Relaxed structures: Fm-3m TaN(100) on C2/m In2Si2O7(110)

8 cells of TaN(100) on 3 of In2Si2O7(110), with [01-3] along [1-12]; the film is strained by +2.7% and −3.9% in the plane and +0.6% along its normal. The learned potential PET-MAD placed the film on the substrate, for up to three pairs of terminations. DFT then relaxed up to 6 Å on each side of the interface, with the rest of the substrate held and the rest of the film rigid, and the same atoms of each slab alone.

The interface (24 In, 48 N, 84 O, 24 Si and 48 Ta atoms), relaxed in r2SCAN+rVV10:
228
Lattice="3.9699 5.3919 0 -10.1425 5.3919 0 0 0 48" pbc="T T F"
O -0.419 2.636 7.428
O -5.857 8.028 7.428
O -1.153 8.028 7.428
O -7.497 5.769 7.65
O -2.793 5.769 7.65
O 1.911 5.769 7.65
In -3.733 4 8.113
In 0.971 4 8.113
In -4.468 9.392 8.113
Si -1.315 1.642 8.366
Si -6.753 7.034 8.366
Si -2.049 7.034 8.366
O -2.417 2.641 9.121
O -7.855 8.033 9.121
O -3.151 8.033 9.121
O -0.352 1.056 9.549
O -5.791 6.448 9.549
O -1.087 6.448 9.549
O -4.393 4.264 10.073
O 0.311 4.264 10.073
O -5.127 9.656 10.073
Si -9.973 5.473 10.729
Si -5.269 5.473 10.729
Si -0.564 5.473 10.729
In -2.939 2.989 11.185
In 1.766 2.989 11.185
In -3.673 8.381 11.185
O -6.537 4.825 11.514
O -1.833 4.825 11.514
O 2.871 4.825 11.514
O -9.076 6.442 11.689
O -4.372 6.442 11.689
O 0.332 6.442 11.689
O -1.518 2.233 12.739
O -4.106 3.912 12.745
O 0.599 3.912 12.745
O -6.957 7.625 12.739
O -2.252 7.625 12.739
O -4.84 9.304 12.745
In -7.641 5.667 13.174
In -2.937 5.667 13.174
In 1.767 5.667 13.174
Si -5.3 3.252 13.624
Si -0.596 3.252 13.624
Si -6.034 8.644 13.624
O -6.222 4.385 14.357
O -1.518 4.385 14.357
O 3.186 4.385 14.357
O 0.149 2.394 14.766
O -5.289 7.785 14.766
O -0.585 7.786 14.766
O -8.326 5.794 15.176
O -3.622 5.794 15.176
O 1.082 5.794 15.176
Si 0.894 1.535 15.908
Si -4.544 6.927 15.908
Si 0.16 6.927 15.908
In -6.907 4.512 16.358
In -2.203 4.512 16.358
In 2.501 4.512 16.358
O -0.3 0.875 16.787
O -2.888 2.554 16.793
O 1.817 2.554 16.793
O -5.738 6.267 16.787
O -1.034 6.267 16.787
O -3.622 7.946 16.793
O -5.488 3.732 17.918
O -0.784 3.732 17.918
O -8.076 5.412 17.925
O -3.371 5.412 17.925
O 1.333 5.412 17.925
O -6.222 9.124 17.918
In -1.469 1.774 18.353
In -6.907 7.166 18.353
In -2.203 7.166 18.353
Si -4.566 4.751 18.803
Si 0.138 4.751 18.803
Si -5.3 10.143 18.803
O -0.049 0.493 19.536
O -5.488 5.885 19.536
O -0.784 5.885 19.536
O -3.821 3.893 19.945
O 0.884 3.893 19.945
O -4.555 9.285 19.945
O -2.153 1.901 20.355
O -7.592 7.293 20.355
O -2.888 7.293 20.355
Si -3.076 3.034 21.087
Si 1.629 3.034 21.087
Si -3.81 8.426 21.087
In -0.734 0.619 21.538
In -6.173 6.011 21.538
In -1.469 6.011 21.538
O -4.27 2.374 21.966
O 0.434 2.374 21.966
O -6.857 4.053 21.973
O -2.153 4.053 21.973
O 2.551 4.053 21.973
O -5.004 7.766 21.966
O 0.136 5.293 22.935
O -4.804 5.173 23.015
O -1.845 1.655 23.056
O -9.452 5.249 23.149
O -7.313 6.853 23.23
O -2.642 6.709 23.267
In -5.502 3.23 23.487
In -0.66 3.391 23.457
In -6.148 8.652 23.534
Si 0.909 6.369 23.895
Si -3.914 6.05 24.067
Si -8.542 6.218 24.096
O -0.079 7.457 24.585
O 0.72 2.07 24.737
O -4.886 7.165 24.791
O -3.418 4.836 25.108
O 1.728 5.756 25.143
O -0.864 4.346 25.334
O -7.909 5.313 25.319
O -2.38 8.543 25.387
O -6.753 9.187 25.475
Si -2.223 4.623 26.217
Si 2.594 4.988 26.237
Si -7.224 4.179 26.286
In -6.064 7.36 26.624
In -0.764 7.556 26.59
In 0.159 2.706 26.658
O -0.399 0.603 27.108
O -1.932 3.321 27.224
O 1.448 4.36 27.235
O -2.495 5.902 27.185
O -4.365 8.788 27.196
O -6.079 4.824 27.257
N 0.521 2.602 29.018
N -8.079 5.423 29.134
N -2.226 1.285 29.162
N -3.794 4.053 29.191
N -0.806 5.263 29.229
Ta -2.907 5.96 29.242
N -5.103 6.68 29.244
N -2.417 7.999 29.169
N -6.657 9.31 29.157
Ta -0.154 0.575 29.265
Ta -1.704 3.334 29.317
Ta 1.274 4.594 29.312
Ta -5.926 4.689 29.272
Ta -7.269 7.326 29.294
Ta -4.473 8.766 29.274
Ta -0.31 7.363 29.374
Ta 0.621 2.645 31.279
Ta -7.901 5.298 31.34
Ta -6.936 9.431 31.332
Ta -2.091 1.229 31.359
Ta -3.555 3.976 31.373
Ta -1.108 5.354 31.383
Ta -5.399 6.67 31.371
Ta -2.558 8.082 31.37
N 0.104 0.583 31.534
N -4.703 8.691 31.545
N -1.446 3.247 31.589
N -5.718 4.605 31.578
N 1.083 4.695 31.602
N -3.219 6.075 31.562
N -0.299 7.334 31.597
N -7.451 7.377 31.588
N 0.681 2.591 33.548
N -2.077 1.244 33.597
N -3.613 3.944 33.611
N -7.921 5.293 33.586
N -0.883 5.295 33.606
N -5.174 6.643 33.599
N -2.41 7.993 33.599
N -6.725 9.351 33.57
Ta 0.09 0.576 33.834
Ta -1.442 3.257 33.847
Ta -5.762 4.614 33.828
Ta 1.269 4.613 33.831
Ta -3.032 5.98 33.818
Ta -7.311 7.316 33.838
Ta -0.248 7.316 33.84
Ta -4.572 8.665 33.82
Ta -2.456 1.395 35.817
Ta 0.301 2.743 35.817
Ta -3.999 4.091 35.817
Ta -8.299 5.439 35.817
Ta -1.242 5.439 35.817
Ta -5.542 6.787 35.817
Ta -2.785 8.135 35.817
Ta -7.085 9.483 35.817
N -0.326 0.727 36.023
N -1.869 3.423 36.023
N -6.169 4.771 36.023
N 0.888 4.771 36.023
N -3.412 6.119 36.023
N -7.712 7.467 36.023
N -0.656 7.467 36.023
N -4.955 8.815 36.023
N -2.358 1.359 38.032
N 0.399 2.707 38.032
N -3.901 4.054 38.032
N -8.201 5.402 38.032
N -1.145 5.402 38.032
N -5.444 6.75 38.032
N -2.688 8.098 38.032
N -6.988 9.446 38.032
Ta -0.206 0.684 38.287
Ta -1.749 3.381 38.287
Ta -6.049 4.729 38.287
Ta 1.007 4.729 38.287
Ta -3.292 6.076 38.287
Ta -7.592 7.424 38.287
Ta -0.536 7.424 38.287
Ta -4.835 8.772 38.287
Ta -2.493 1.411 40.209
Ta 0.264 2.759 40.209
Ta -4.036 4.107 40.209
Ta 3.02 4.107 40.209
Ta -8.336 5.455 40.209
Ta -1.279 5.455 40.209
Ta -5.579 6.803 40.209
Ta -2.823 8.151 40.209
N -0.344 0.737 40.576
N -1.887 3.433 40.576
N -6.187 4.781 40.576
N 0.869 4.781 40.576
N -3.43 6.129 40.576
N -7.73 7.477 40.576
N -0.674 7.477 40.576
N -4.973 8.825 40.576

The strained slab of Fm-3m TaN(100) alone (48 N and 48 Ta atoms), relaxed in r2SCAN+rVV10:
96
Lattice="3.9699 5.3919 0 -10.1425 5.3919 0 0 0 25.6" pbc="T T F"
N -1.885 1.211 7.005
N 0.877 2.562 7.048
N -7.778 5.27 6.975
N -4.973 6.589 7.031
N -2.249 7.95 7.042
N -6.534 9.301 7.023
N -3.484 3.917 7.098
N -0.691 5.251 7.077
Ta 0.301 0.526 7.421
Ta -1.243 3.207 7.445
Ta -5.716 4.606 7.433
Ta 1.48 4.592 7.431
Ta -2.83 5.919 7.439
Ta -7.069 7.266 7.42
Ta -0.02 7.266 7.439
Ta -4.386 8.618 7.424
Ta -2.014 1.248 9.343
Ta -7.935 5.322 9.343
Ta -5.181 6.656 9.341
Ta -6.702 9.357 9.348
Ta 0.706 2.596 9.351
Ta -3.616 3.961 9.373
Ta -0.951 5.338 9.37
Ta -2.263 7.952 9.36
N 0.082 0.582 9.599
N -1.465 3.29 9.601
N -5.78 4.63 9.585
N 1.252 4.64 9.571
N -3.083 6.007 9.596
N -7.308 7.34 9.592
N -0.162 7.296 9.606
N -4.494 8.659 9.556
N -1.964 1.225 11.573
N 0.787 2.576 11.585
N -3.526 3.927 11.595
N -7.836 5.277 11.564
N -0.776 5.275 11.585
N -5.063 6.621 11.573
N -2.293 7.967 11.58
N -6.614 9.321 11.58
Ta 0.202 0.547 11.879
Ta -1.345 3.238 11.871
Ta -5.666 4.598 11.864
Ta 1.398 4.599 11.863
Ta -2.896 5.947 11.872
Ta -7.181 7.284 11.874
Ta -0.108 7.277 11.876
Ta -4.425 8.631 11.862
Ta -2.344 1.367 13.835
Ta 0.413 2.715 13.835
Ta -3.887 4.063 13.835
Ta -8.187 5.411 13.835
Ta -1.13 5.411 13.835
Ta -5.43 6.759 13.835
Ta -2.673 8.107 13.835
Ta -6.973 9.455 13.835
N -0.214 0.699 14.041
N -1.757 3.395 14.041
N -6.057 4.743 14.041
N 1 4.743 14.041
N -3.3 6.091 14.041
N -7.6 7.439 14.041
N -0.544 7.439 14.041
N -4.843 8.787 14.041
N -2.246 1.33 16.05
N 0.511 2.678 16.05
N -3.789 4.026 16.05
N -8.089 5.374 16.05
N -1.033 5.374 16.05
N -5.332 6.722 16.05
N -2.576 8.07 16.05
N -6.876 9.418 16.05
Ta -0.094 0.656 16.305
Ta -1.637 3.352 16.305
Ta -5.937 4.7 16.305
Ta 1.119 4.7 16.305
Ta -3.18 6.048 16.305
Ta -7.48 7.396 16.305
Ta -0.424 7.396 16.305
Ta -4.724 8.744 16.305
Ta -2.381 1.382 18.227
Ta 0.376 2.73 18.227
Ta -3.924 4.078 18.227
Ta -8.224 5.426 18.227
Ta -1.167 5.426 18.227
Ta -5.467 6.774 18.227
Ta -2.711 8.122 18.227
Ta -7.01 9.47 18.227
N -0.232 0.709 18.594
N -1.775 3.405 18.594
N -6.075 4.753 18.594
N 0.981 4.753 18.594
N -3.318 6.101 18.594
N -7.618 7.449 18.594
N -0.562 7.449 18.594
N -4.861 8.797 18.594
